Relaxed surfaces of ScGa3 (Pm-3m)

Miller indices refer to the conventional cell with roughly a = 4.1 Å. A slab's termination, or an adsorbate's site, needn't be the most stable one. Unless it was free, the lattice is the bulk crystal's, which may come from another functional.

A (311) slab (27 Ga and 9 Sc atoms), relaxed in r2SCAN:
36
Lattice="5.7596 0 0 2.8798 9.5513 0 0 0 24.7236" pbc="T T F"
Ga 2.88 0.21 7.486
Ga 4.482 4.694 7.6
Ga 7.038 4.694 7.6
Sc 2.88 9.458 7.592
Ga 2.88 6.724 8.092
Ga 1.4 2.216 8.442
Ga 4.36 2.216 8.442
Sc 5.76 7.042 8.59
Sc 2.88 4.296 9.944
Ga 4.317 9.104 9.924
Ga 7.203 9.104 9.924
Ga 5.76 4.406 9.995
Ga 2.88 1.686 11.01
Ga 4.295 6.539 11.062
Ga 7.224 6.539 11.062
Sc 5.76 1.733 11.16
Ga 1.44 3.907 12.362
Ga 4.32 3.907 12.362
Ga 2.88 8.683 12.362
Sc 5.76 8.683 12.362
Sc 2.88 6.082 13.563
Ga 1.415 1.276 13.661
Ga 4.344 1.276 13.661
Ga 5.76 6.129 13.714
Ga 2.88 3.408 14.729
Sc 5.76 3.519 14.779
Ga 4.317 8.262 14.8
Ga 7.203 8.262 14.8
Sc 2.88 0.773 16.134
Ga 4.28 5.599 16.282
Ga 7.239 5.599 16.282
Ga 5.76 1.09 16.632
Ga 1.602 3.12 17.124
Ga 4.158 3.12 17.124
Sc 2.88 7.908 17.131
Ga 5.76 7.605 17.238

A (211) slab (21 Ga and 7 Sc atoms), relaxed in r2SCAN with the first 12 atoms held:
28
Lattice="5.7596 0 0 0 7.0541 0 0 0 25.7073" pbc="T T F"
Ga 1.44 2.351 10.775
Ga 4.32 2.351 10.775
Sc 0 4.703 11.607
Ga 2.88 4.703 11.607
Ga 1.44 0 12.438
Ga 4.32 0 12.438
Ga 0 2.351 13.269
Sc 2.88 2.351 13.269
Ga 1.44 4.703 14.101
Ga 4.32 4.703 14.101
Sc 0 0 14.932
Ga 2.88 0 14.932
Ga 1.385 0.088 7.515
Ga 4.374 0.088 7.515
Ga 2.88 2.466 8.097
Sc 0 2.374 8.379
Ga 1.444 4.733 8.903
Ga 4.316 4.733 8.903
Ga 0 7.047 9.972
Sc 2.88 7.026 9.981
Ga 1.477 2.314 15.771
Ga 4.282 2.314 15.771
Sc 2.88 4.668 16.598
Ga 0 4.857 16.881
Ga 1.508 7.035 17.542
Ga 4.251 7.035 17.542
Sc 0 2.343 18.096
Ga 2.88 2.175 18.286

A (100) slab (12 Ga and 4 Sc atoms), relaxed in r2SCAN with the first 8 atoms held:
16
Lattice="4.0727 0 0 0 4.0727 0 0 0 29.1543" pbc="T T F"
Ga 2.036 0 11.523
Ga 0 2.036 11.523
Sc 0 0 13.559
Ga 2.036 2.036 13.559
Ga 2.036 0 15.595
Ga 0 2.036 15.595
Sc 0 0 17.632
Ga 2.036 2.036 17.632
Ga 2.036 0 7.369
Ga 0 2.036 7.369
Ga 2.036 2.036 9.441
Sc 0 0 9.541
Ga 2.036 0 19.697
Ga 0 2.036 19.697
Sc 0 0 21.646
Ga 2.036 2.036 21.69
